Relaxed surfaces of SiTe3Rb3K9F10 (R32)

Miller indices refer to the conventional cell with roughly a = 15.3 Å, c = 9.4 Å. A slab's termination, or an adsorbate's site, needn't be the most stable one. Unless it was free, the lattice is the bulk crystal's, which may come from another functional.

A (11-20) slab (20 F, 18 K, 6 Rb, 2 Si and 6 Te atoms), relaxed in r2SCAN with the first 22 atoms held:
52
Lattice="9.35 0 0 -3.1167 8.8548 0 0 0 31.2473" pbc="T T F"
F 4.097 3.731 12.483
F 2.136 5.123 12.483
Te 0 0 13.63
F 4.675 0 13.575
K 6.258 2.202 13.619
K -0.025 6.653 13.619
F 2.136 3.048 13.667
F -1.558 4.427 13.674
Si 3.117 4.427 13.674
F 4.097 5.807 13.667
F 4.097 3.744 14.872
F 2.136 5.111 14.872
Rb 3.117 1.059 15.619
K -0.025 3.363 15.629
K 6.258 5.492 15.629
Rb 3.117 7.795 15.619
Rb 0 0 17.454
Te 6.233 2.252 17.531
Te 0 6.603 17.531
F 1.558 2.299 17.558
K 3.117 4.427 17.566
F 4.675 6.556 17.558
Rb 6.644 5.231 8.283
K 3.564 0.804 8.517
Rb 2.963 4.536 9.828
F 1.747 2.045 9.918
F 4.872 6.536 9.937
K 9.268 0.054 10.031
Te 6.285 2.176 9.955
Te -0.117 6.734 10.016
K -0.03 3.322 11.639
K 3.098 7.777 11.613
K 3.049 1.121 11.925
K 6.215 5.581 11.913
K 2.852 7.741 19.107
K -0.089 3.572 19.154
K 2.959 1.216 19.727
K 6.117 5.65 19.694
F -2.05 8.13 20.289
F 4.931 8.344 20.486
F 0.085 1.433 20.568
K 6.247 2.219 21.088
Te 3.023 4.514 21.117
F -1.413 4.333 21.23
K -0.039 6.665 21.155
F 1.727 8.734 21.202
Si -3.091 8.828 21.439
F 6.164 7.38 22.275
F 1.331 0.479 22.358
F 8.267 0.711 22.534
K 3.491 7.469 22.623
Rb 0.376 3.104 22.891

A (01-12) slab (30 F, 27 K, 9 Rb, 3 Si and 9 Te atoms), relaxed in r2SCAN:
78
Lattice="9.3873 0 0 0 15.337 0 0 0 29.1862" pbc="T T F"
K 1.418 8.538 7.47
F 5.203 3.894 8.32
Te 9.05 11.151 8.284
F 4.145 0.084 8.879
Rb 6.344 13.463 9.022
K 6.104 1.871 9.302
K 6.084 5.85 9.405
K 6.367 9.474 9.481
F 2.103 1.197 9.632
F 2.214 14.112 9.551
Rb 3.145 3.807 9.917
K 2.83 11.559 10.091
Te 3.23 7.721 10.211
Si 3.132 15.333 10.224
F 7.622 0.093 10.344
F 7.741 7.539 10.499
F 4.166 14.156 10.915
F 4.08 1.209 10.988
Rb 9.312 13.409 11.163
K 0.001 9.495 11.326
K 0.004 1.657 11.443
K 9.334 5.794 11.481
F 2.181 15.267 11.655
F 1.442 3.751 12.295
Te 6.356 3.793 12.411
F 1.601 11.45 12.351
Te 6.129 11.469 12.423
K 6.199 15.285 12.478
K 6.23 7.711 12.559
F 0.93 7.666 13.196
Rb 3.157 5.661 13.413
K 3.155 9.642 13.447
K 3.142 13.377 13.449
K 3.09 1.866 13.468
F 8.368 6.465 13.919
F 8.36 8.859 13.915
Te 9.35 0.02 14.593
K 9.35 3.712 14.593
F 4.656 7.721 14.593
Si 9.35 7.671 14.593
Rb 9.35 11.592 14.593
F 4.656 15.331 14.593
F 0.944 6.465 15.267
F 0.952 8.859 15.271
K 6.223 1.866 15.718
K 6.158 9.642 15.739
K 6.171 13.377 15.738
Rb 6.156 5.661 15.773
F 8.383 7.666 15.99
K 3.082 7.711 16.627
K 3.113 15.285 16.708
Te 2.957 3.793 16.775
F 7.712 11.45 16.835
Te 3.184 11.469 16.763
F 7.871 3.751 16.891
F 7.131 15.267 17.531
K 9.309 1.657 17.743
K 9.366 5.794 17.705
K 9.312 9.495 17.86
Rb 0.001 13.409 18.024
F 5.233 1.209 18.198
F 5.147 14.156 18.271
F 1.572 7.539 18.687
F 1.691 0.093 18.842
Te 6.083 7.721 18.975
Si 6.181 15.333 18.962
K 6.483 11.559 19.096
Rb 6.168 3.807 19.269
F 7.21 1.197 19.554
F 7.098 14.112 19.635
K 2.946 9.474 19.705
K 3.229 5.85 19.781
K 3.209 1.871 19.884
Rb 2.969 13.463 20.164
F 5.168 0.084 20.307
F 4.11 3.894 20.866
Te 0.263 11.151 20.902
K 7.895 8.538 21.716

A (11-20) slab (20 F, 18 K, 6 Rb, 2 Si and 6 Te atoms), relaxed in r2SCAN with the first 22 atoms held:
52
Lattice="9.35 0 0 -3.1167 8.8548 0 0 0 31.2837" pbc="T T F"
Rb 0 0 13.676
F 1.558 2.299 13.78
Te 6.233 2.252 13.752
K 3.117 4.427 13.788
Te 0 6.603 13.752
F 4.675 6.556 13.78
K 0 3.371 15.619
K 6.233 5.484 15.619
K 3.142 1.161 15.665
K 3.092 7.694 15.665
F 8.369 0.696 16.374
F -2.136 8.159 16.374
K 6.208 2.225 17.509
F -1.558 4.427 17.466
Te 3.117 4.427 17.52
K 0.025 6.63 17.509
Si 0 0 17.564
F 4.675 0 17.564
F 0.98 1.379 17.557
F 5.253 7.476 17.557
F 8.369 0.683 18.763
F -2.136 8.172 18.763
K 3.429 7.614 8.331
K 0.181 3.085 8.393
F 2.095 5.156 8.733
F 4.062 3.73 8.814
F 1.696 8.7 9.819
Te 9.21 0.098 9.944
F 2.08 3.099 10.015
F -1.384 4.334 9.987
Si 3.086 4.454 9.959
F 4.064 5.829 9.983
K 6.118 2.298 10.117
K -0.094 6.69 10.05
F 2.081 5.181 11.127
F 4.039 3.79 11.21
Rb 3.066 1.076 11.696
K 6.197 5.553 11.704
K -0.027 3.394 11.985
Rb 3.068 7.795 11.973
K 3.111 1.132 19.334
Rb 6.175 5.5 19.338
Rb 0.002 3.339 19.611
K 3.091 7.814 19.651
K 9.265 0.071 21.305
Te 6.131 2.265 21.285
Te 0.021 6.671 21.285
F 1.765 1.939 21.384
Rb 3.016 4.506 21.386
F 4.916 6.614 21.445
K 3.561 0.752 22.814
K 6.708 5.259 22.79

A (10-10) slab (30 F, 27 K, 9 Rb, 3 Si and 9 Te atoms), relaxed in r2SCAN:
78
Lattice="9.35 0 0 0 15.337 0 0 0 29.2592" pbc="T T F"
K 0.302 14.843 8.058
Te 8.787 11.709 8.294
F 5.023 3.799 8.43
F 4.113 0.065 8.887
Rb 6.271 9.387 9.039
F 1.943 1.083 9.408
K 6.045 1.86 9.382
K 6.022 5.776 9.404
K 6.171 13.471 9.517
F 2.281 14.044 9.636
Rb 2.709 11.236 9.804
K 3.138 3.972 10.018
Si 3.071 0.085 10.211
F 7.848 0.078 10.195
F 7.64 7.499 10.414
Te 3.245 7.604 10.415
F 3.837 1.473 10.809
F 4.182 14.46 11.075
Rb 9.264 9.553 11.2
K 0.061 5.944 11.396
K 9.316 13.384 11.432
K 9.347 1.798 11.536
F 2.051 0.065 11.574
F 1.52 3.891 12.215
Te 6.362 3.768 12.417
F 1.546 11.516 12.411
K 6.201 7.742 12.529
Te 6.169 11.554 12.5
K 6.327 15.272 12.607
F 0.976 7.707 13.249
K 3.167 13.349 13.438
Rb 3.151 1.978 13.501
K 3.156 5.78 13.466
K 3.154 9.643 13.465
F 8.365 6.521 13.939
F 8.365 8.918 13.949
Rb 0 3.863 14.63
F 4.675 7.646 14.63
Si 0 7.723 14.63
K 0 11.49 14.63
Te 0 15.282 14.63
F 4.675 15.26 14.63
F 0.985 6.521 15.321
F 0.985 8.918 15.31
Rb 6.199 1.978 15.759
K 6.194 5.78 15.794
K 6.196 9.643 15.794
K 6.183 13.349 15.821
F 8.374 7.707 16.01
K 3.149 7.742 16.73
K 3.023 15.272 16.652
Te 2.988 3.768 16.842
F 7.804 11.516 16.848
Te 3.181 11.554 16.759
F 7.83 3.891 17.044
F 7.299 0.065 17.685
K 0.003 1.798 17.723
K 0.034 13.384 17.827
K 9.288 5.944 17.863
Rb 0.086 9.553 18.059
F 5.168 14.46 18.184
F 5.513 1.473 18.45
F 1.71 7.499 18.846
Te 6.105 7.604 18.844
Si 6.279 0.085 19.048
F 1.502 0.078 19.065
K 6.212 3.972 19.241
Rb 6.641 11.236 19.455
F 7.069 14.044 19.623
K 3.179 13.471 19.743
F 7.407 1.083 19.851
K 3.305 1.86 19.877
K 3.328 5.776 19.855
Rb 3.079 9.387 20.22
F 5.237 0.065 20.372
F 4.327 3.799 20.83
Te 0.563 11.709 20.965
K 9.048 14.843 21.201

A (0001) slab (40 F, 36 K, 12 Rb, 4 Si and 12 Te atoms), relaxed in r2SCAN with the first 42 atoms held:
104
Lattice="15.337 0 0 7.6685 13.2823 0 0 0 28.3666" pbc="T T F"
Si 0 0 12.625
K 3.892 0 12.625
Te 7.624 0 12.625
Rb 11.448 0 12.625
Rb 1.944 3.368 12.625
K 13.391 3.371 12.625
Te 11.525 6.603 12.625
K 15.282 6.63 12.6
Te 3.856 6.68 12.625
K 5.723 9.912 12.625
Rb 9.613 9.914 12.625
K 17.292 9.919 12.6
K 13.438 10.015 12.6
K 5.769 3.267 12.65
K 9.623 3.363 12.65
K 7.613 6.653 12.65
F 1.198 0.683 13.605
F 14.146 0.696 13.605
F 7.661 11.903 13.605
F 7.669 4.427 14.183
F 15.238 4.427 14.183
F 19.221 10.983 14.183
F 11.552 11.154 14.183
F 14.146 8.159 14.761
F 16.535 8.172 14.761
F 15.33 10.234 14.761
Te 3.856 2.175 15.742
K 7.613 2.202 15.717
Te 11.525 2.252 15.742
K 9.623 5.492 15.717
K 13.391 5.484 15.742
Rb 17.282 5.487 15.742
K 5.769 5.588 15.717
Te 7.624 8.855 15.742
Rb 11.448 8.855 15.742
Si 15.337 8.855 15.742
K 19.229 8.855 15.742
K 13.391 12.225 15.742
Rb 17.282 12.223 15.742
K 15.282 2.225 15.767
K 21.106 12.122 15.767
K 9.623 12.218 15.767
F 15.359 13.247 8.291
F 0.06 0.035 8.492
F 6.486 3.774 8.612
F 8.94 3.949 8.601
F 7.558 5.958 8.65
Rb 9.814 0.934 9.182
K 2.221 0.493 9.428
K 13.839 1.565 9.467
Rb 3.744 4.347 9.485
Si 7.669 4.518 9.545
Rb 9.57 7.872 9.471
K 7.219 11.187 9.481
K 15.328 11.165 9.516
K 6.034 1.111 9.584
Te 15.229 4.809 9.618
K 11.414 4.534 9.747
K 5.667 7.68 9.746
Te 19.068 10.679 9.671
Te 11.683 10.825 9.69
K 13.429 7.829 9.773
K 17.188 7.773 9.755
F 7.766 3.139 10.538
F 6.434 5.127 10.581
F 8.826 5.282 10.569
F 3.896 2.115 10.92
F 11.61 2.347 10.945
F 7.558 8.821 10.983
F 15.333 8.851 11.139
F 8.869 12.588 11.648
F 21.803 12.596 11.649
F 15.343 1.398 11.658
F 15.333 7.486 16.737
F 14.138 9.544 16.736
F 16.521 9.548 16.745
F 0.012 -0.001 17.311
F 3.9 6.722 17.346
F 11.508 6.562 17.38
F 15.213 13.235 17.407
F 7.731 5.866 17.747
F 8.799 3.727 17.772
F 6.411 3.877 17.811
K 5.834 7.725 18.619
K 7.665 11.125 18.634
Te 15.298 4.517 18.697
K 13.442 7.538 18.69
K 17.346 7.792 18.659
Te 19.362 10.836 18.741
Te 11.41 10.953 18.741
K 15.027 11.109 18.715
K 2.004 1.162 18.825
K 5.673 1.303 18.795
K 11.462 4.256 18.82
Si 7.665 4.492 18.796
K 13.438 1.263 18.863
Rb 9.58 7.752 18.858
Rb 9.617 1.059 19.105
Rb 3.767 4.43 19.183
F 8.939 5.151 19.689
F 6.521 5.329 19.723
F 7.583 3.122 19.752
F 3.818 2.093 20.086
F 11.606 2.214 20.078

A (01-12) slab (30 F, 27 K, 9 Rb, 3 Si and 9 Te atoms), relaxed in r2SCAN:
78
Lattice="9.3873 0 0 0 15.337 0 0 0 29.1862" pbc="T T F"
K 0.291 14.67 8.034
Te 8.867 11.486 8.311
F 5.157 3.877 8.352
F 4.021 0.187 8.832
Rb 6.05 13.419 9.246
F 1.794 0.997 9.39
K 6.006 1.9 9.43
K 6.08 5.847 9.426
K 6.355 9.464 9.385
Rb 2.913 4.067 9.615
F 2.371 14 9.669
K 2.585 11.188 9.821
F 7.847 0.098 10.019
Si 3.031 0.135 10.192
Te 3.293 7.726 10.339
F 7.707 7.571 10.508
F 3.67 1.606 10.738
F 4.25 14.65 11.05
K 0.018 9.435 11.188
Rb 9.253 13.353 11.399
K 9.348 1.766 11.483
K 9.352 5.867 11.461
F 2.055 0.059 11.582
F 1.42 3.803 12.244
F 1.584 11.408 12.279
Te 6.397 3.702 12.447
Te 6.124 11.565 12.475
K 6.217 7.787 12.563
K 6.343 15.31 12.617
F 0.927 7.69 13.2
K 3.172 13.372 13.34
K 3.133 1.959 13.389
Rb 3.178 5.68 13.393
K 3.166 9.647 13.405
F 8.367 6.482 13.917
F 8.36 8.88 13.909
F 4.656 0.034 14.593
Te 9.35 0.039 14.593
K 9.35 3.801 14.593
F 4.656 7.74 14.593
Si 9.35 7.691 14.593
Rb 9.35 11.504 14.593
F 0.946 6.482 15.269
F 0.952 8.88 15.278
K 6.18 1.959 15.797
Rb 6.135 5.68 15.793
K 6.146 9.647 15.781
K 6.141 13.372 15.846
F 8.386 7.69 15.987
K 3.096 7.787 16.623
K 2.97 15.31 16.569
Te 2.916 3.702 16.739
Te 3.189 11.565 16.711
F 7.893 3.803 16.942
F 7.729 11.408 16.907
F 7.258 0.059 17.604
K 9.352 1.766 17.704
K 9.348 5.867 17.725
Rb 0.059 13.353 17.787
K 9.295 9.435 17.998
F 5.063 14.65 18.136
F 5.643 1.606 18.448
F 1.605 7.571 18.678
Te 6.02 7.726 18.847
Si 6.282 0.135 18.994
F 1.466 0.098 19.167
K 6.728 11.188 19.365
F 6.942 14 19.517
Rb 6.4 4.067 19.572
F 7.519 0.997 19.797
K 3.306 1.9 19.757
K 3.233 5.847 19.76
K 2.957 9.464 19.801
Rb 3.263 13.419 19.94
F 5.291 0.187 20.354
F 4.156 3.877 20.834
Te 0.446 11.486 20.875
K 9.022 14.67 21.152

A (10-10) slab (30 F, 27 K, 9 Rb, 3 Si and 9 Te atoms), relaxed in r2SCAN:
78
Lattice="9.35 0 0 0 15.337 0 0 0 29.3533" pbc="T T F"
K 0.315 0.62 8.156
Te 8.723 3.757 8.431
F 5.391 11.411 8.368
Rb 6.127 8.995 8.534
F 4.2 15.224 8.93
F 1.975 14.338 9.399
K 6.158 1.842 9.55
K 6.128 13.406 9.504
F 2.431 1.365 9.638
K 6.216 5.659 9.691
K 2.486 4.146 9.829
Rb 3.389 11.216 10.074
Si 3.127 15.272 10.231
F 7.889 15.274 10.227
Te 3.276 7.59 10.402
F 7.604 7.668 10.448
F 3.81 13.855 10.863
F 4.27 0.836 11.113
K 9.287 5.874 11.315
Rb 0 9.517 11.292
K 9.261 2.016 11.497
F 2.073 0.007 11.568
K 0.067 13.582 11.614
F 1.511 3.965 12.298
F 1.565 11.541 12.409
Te 6.212 3.786 12.598
K 6.187 7.854 12.559
Te 6.354 11.639 12.582
K 6.345 15.326 12.688
F 0.974 7.723 13.289
Rb 3.133 1.99 13.466
K 3.18 5.756 13.487
K 3.185 13.371 13.503
K 3.11 9.629 13.554
F 8.361 6.539 13.983
F 8.369 8.932 13.998
Te 0 0.001 14.677
Rb 0 3.899 14.677
Si 0 7.722 14.677
F 4.675 7.768 14.677
K 0 11.52 14.677
F 4.675 15.232 14.677
F 0.989 6.539 15.37
F 0.981 8.932 15.355
K 6.24 9.629 15.799
Rb 6.217 1.99 15.887
K 6.17 5.756 15.867
K 6.165 13.371 15.851
F 8.376 7.723 16.064
K 3.005 15.326 16.665
Te 3.138 3.786 16.755
K 3.163 7.854 16.795
Te 2.996 11.639 16.772
F 7.785 11.541 16.944
F 7.839 3.965 17.055
K 9.283 13.582 17.739
F 7.277 0.007 17.785
K 0.089 2.016 17.857
K 0.063 5.874 18.038
Rb 0 9.517 18.062
F 5.08 0.836 18.24
F 5.54 13.855 18.491
F 1.746 7.668 18.905
Te 6.074 7.59 18.951
F 1.461 15.274 19.127
Si 6.223 15.272 19.123
Rb 5.961 11.216 19.279
K 6.864 4.146 19.525
F 6.919 1.365 19.716
K 3.133 5.659 19.663
K 3.192 1.842 19.804
K 3.222 13.406 19.849
F 7.375 14.338 19.954
F 5.15 15.224 20.423
Rb 3.223 8.995 20.819
Te 0.627 3.757 20.922
F 3.959 11.411 20.986
K 9.035 0.62 21.197

A (0001) slab (40 F, 36 K, 12 Rb, 4 Si and 12 Te atoms), relaxed in r2SCAN with the first 52 atoms held:
104
Lattice="15.337 0 0 7.6685 13.2823 0 0 0 30.9054" pbc="T T F"
F 15.33 7.476 13.028
F 16.535 9.538 13.028
F 14.146 9.551 13.028
F 0 0 13.605
F 7.57 0 13.605
F 11.552 6.556 13.605
F 3.884 6.727 13.605
F 6.478 3.731 14.183
F 8.867 3.744 14.183
F 7.661 5.807 14.183
K 1.955 1.065 15.139
K 13.438 1.161 15.139
K 7.613 11.057 15.139
K 5.723 1.057 15.164
Rb 9.613 1.059 15.164
Rb 3.78 4.427 15.164
Si 7.669 4.427 15.164
K 11.56 4.427 15.164
Te 15.293 4.427 15.164
K 13.438 7.694 15.189
K 5.723 7.798 15.164
Rb 9.613 7.795 15.164
K 17.292 7.79 15.189
Te 19.194 11.03 15.164
Te 11.525 11.107 15.164
K 15.282 11.08 15.189
F 7.661 3.048 16.144
F 6.478 5.123 16.144
F 8.867 5.111 16.144
F 3.884 2.128 16.722
F 11.552 2.299 16.722
F 7.57 8.855 16.722
F 15.337 8.855 16.722
F 15.33 1.379 17.3
F 8.867 12.599 17.3
F 21.815 12.586 17.3
Si 0 0 18.28
K 3.892 0 18.28
Te 7.624 0 18.28
Rb 11.448 0 18.28
K 5.769 3.267 18.306
Rb 1.944 3.368 18.28
K 9.623 3.363 18.306
K 13.391 3.371 18.28
Te 11.525 6.603 18.28
K 15.282 6.63 18.255
Te 3.856 6.68 18.28
K 7.613 6.653 18.306
K 5.723 9.912 18.28
Rb 9.613 9.914 18.28
K 17.292 9.919 18.255
K 13.438 10.015 18.255
F 15.374 1.414 8.002
F 8.875 12.543 8.002
F 21.762 12.607 8.002
Si 0 0 8.914
Rb 11.278 0.237 8.966
Rb 2.235 3.397 8.966
Rb 9.493 9.648 8.966
K 15.352 6.609 9.11
Te 11.799 6.689 9.076
Te 18.982 6.874 9.076
K 13.385 9.964 9.11
K 17.274 9.991 9.11
Te 15.23 13.002 9.076
K 3.999 0.12 9.184
K 13.233 3.403 9.184
K 5.773 9.759 9.184
F 1.221 0.656 9.941
F 14.159 0.729 9.941
F 7.626 11.897 9.941
F 15.328 4.356 10.387
F 11.446 11.112 10.387
F 19.238 11.096 10.387
F 14.15 8.164 11.078
F 16.529 8.172 11.078
F 15.333 10.228 11.078
K 7.481 2.015 11.886
K 9.851 5.471 11.886
K 5.673 5.796 11.886
K 15.371 2.159 12.009
K 9.521 12.173 12.009
K 21.119 12.232 12.009
Te 3.806 2.122 12.125
Te 11.596 2.235 12.125
K 13.486 5.509 12.135
Rb 17.279 5.477 12.108
Te 7.603 8.925 12.125
Rb 11.441 8.862 12.108
Si 15.337 8.855 12.057
K 19.16 8.925 12.135
K 13.365 12.131 12.135
Rb 17.292 12.226 12.108
F 1.211 0.687 19.292
F 14.136 0.705 19.292
F 7.669 4.427 19.264
F 7.658 11.89 19.292
F 15.247 4.097 19.744
F 19.503 11.156 19.744
F 11.261 11.312 19.744
K 15.277 2.286 21.372
K 21.056 12.087 21.372
K 9.678 12.192 21.372
F 0 0 22.294

A (11-20) slab (30 F, 27 K, 9 Rb, 3 Si and 9 Te atoms), relaxed in r2SCAN with the first 32 atoms held:
78
Lattice="9.35 0 0 -3.1167 8.8548 0 0 0 38.9158" pbc="T T F"
F 4.097 3.744 14.872
F 2.136 5.111 14.872
Rb 3.117 1.059 15.619
K -0.025 3.363 15.629
K 6.258 5.492 15.629
Rb 3.117 7.795 15.619
Rb 0 0 17.454
Te 6.233 2.252 17.531
Te 0 6.603 17.531
F 1.558 2.299 17.558
K 3.117 4.427 17.566
F 4.675 6.556 17.558
K 3.142 1.161 19.443
K 0 3.371 19.397
K 6.233 5.484 19.397
K 3.092 7.694 19.443
F 8.369 0.696 20.152
F -2.136 8.159 20.152
F -1.558 4.427 21.244
Si 0 0 21.343
F 4.675 0 21.343
F 0.98 1.379 21.335
K 6.208 2.225 21.287
Te 3.117 4.427 21.298
K 0.025 6.63 21.287
F 5.253 7.476 21.335
F 8.369 0.683 22.541
F -2.136 8.172 22.541
K 3.142 1.065 23.297
Rb 0 3.368 23.287
Rb 6.233 5.487 23.287
K 3.092 7.79 23.297
Rb 6.653 5.226 8.312
K 3.572 0.8 8.55
Rb 2.969 4.533 9.843
F 1.758 2.038 9.953
Te 6.297 2.17 9.985
F 4.885 6.528 9.969
K 9.277 0.048 10.074
Te -0.119 6.735 10.053
K 3.104 7.767 11.634
K -0.017 3.32 11.662
K 6.236 5.579 11.945
K 3.058 1.101 11.957
F 4.083 3.734 12.477
F 2.125 5.133 12.481
F 1.59 8.828 13.6
Te 9.336 0.014 13.686
K 6.283 2.188 13.657
F 2.123 3.052 13.67
F -1.531 4.412 13.721
Si 3.113 4.43 13.676
F 4.093 5.813 13.668
K 0.016 6.622 13.693
Te 6.116 2.229 25.098
K -3.017 8.774 25.13
F 1.551 2.103 25.195
Te 0.027 6.66 25.206
F 4.673 6.742 25.196
Rb 3.097 4.437 25.292
K -0.3 3.264 26.733
K 3.041 8.031 26.783
K 2.987 1.215 27.332
K 6.063 5.641 27.367
F 4.183 3.688 28.01
F 1.808 3.896 28.123
F 3.189 5.848 28.198
Te 9.234 0.086 28.728
K 6.201 2.217 28.749
K -0.012 6.651 28.725
F -1.418 4.292 28.823
F 1.692 8.773 28.858
Si 3.105 4.411 29.11
F 2.985 2.986 29.979
F 4.376 4.947 30.056
F 1.959 5.174 30.147
K 0.332 3.042 30.259
Rb 3.46 7.555 30.528

A (11-20) slab (30 F, 27 K, 9 Rb, 3 Si and 9 Te atoms), relaxed in r2SCAN with the first 32 atoms held:
78
Lattice="9.35 0 0 -3.1167 8.8548 0 0 0 38.9522" pbc="T T F"
K 0 3.371 15.619
K 6.233 5.484 15.619
K 3.142 1.161 15.665
K 3.092 7.694 15.665
F 8.369 0.696 16.374
F -2.136 8.159 16.374
K 6.208 2.225 17.509
F -1.558 4.427 17.466
Te 3.117 4.427 17.52
K 0.025 6.63 17.509
Si 0 0 17.564
F 4.675 0 17.564
F 0.98 1.379 17.557
F 5.253 7.476 17.557
F 8.369 0.683 18.763
F -2.136 8.172 18.763
K 3.142 1.065 19.519
Rb 0 3.368 19.509
Rb 6.233 5.487 19.509
K 3.092 7.79 19.519
Rb 3.117 4.427 21.344
F 1.558 2.128 21.448
Te 6.233 2.175 21.421
Te 0 6.68 21.421
F 4.675 6.727 21.448
K 0 0 21.456
K 3.117 1.057 23.287
K -0.025 3.267 23.334
K 6.258 5.588 23.334
K 3.117 7.798 23.287
F 4.097 3.731 24.042
F 2.136 5.123 24.042
K 0.176 3.089 8.424
K 3.427 7.622 8.361
F 4.052 3.747 8.831
F 2.083 5.17 8.775
F 1.696 8.7 9.853
Te 9.199 0.109 9.984
F 2.079 3.105 10.041
F -1.383 4.337 10.023
Si 3.083 4.461 9.988
F 4.058 5.838 10.016
K -0.09 6.689 10.085
K 6.118 2.302 10.157
F 4.046 3.788 11.226
F 2.086 5.177 11.17
Rb 3.056 1.072 11.714
K 6.2 5.571 11.726
K -0.024 3.395 12.018
Rb 3.064 7.797 12.011
Rb 0 0.003 13.741
F 1.583 2.288 13.806
Te 6.21 2.267 13.802
K 3.155 4.401 13.801
F 4.686 6.545 13.809
Te -0.038 6.626 13.78
K 0.027 6.611 25.148
F 1.592 8.816 25.108
K 6.273 2.186 25.177
F 2.116 3.047 25.206
F -1.527 4.412 25.196
Si 3.108 4.424 25.228
F 4.086 5.809 25.235
Te 6.208 8.851 25.162
F 4.076 3.737 26.432
F 2.115 5.103 26.435
Rb 3.056 1.047 26.97
K 6.242 5.554 26.978
K -0.018 3.373 27.306
Rb 3.121 7.753 27.276
Te 6.257 2.235 28.931
Te -0.103 6.684 28.938
Rb 9.252 0.065 29.032
K 3.037 4.485 28.959
F 4.891 6.352 29.032
F 1.805 2.169 29.08
K 3.593 0.823 30.435
K 6.681 5.167 30.467
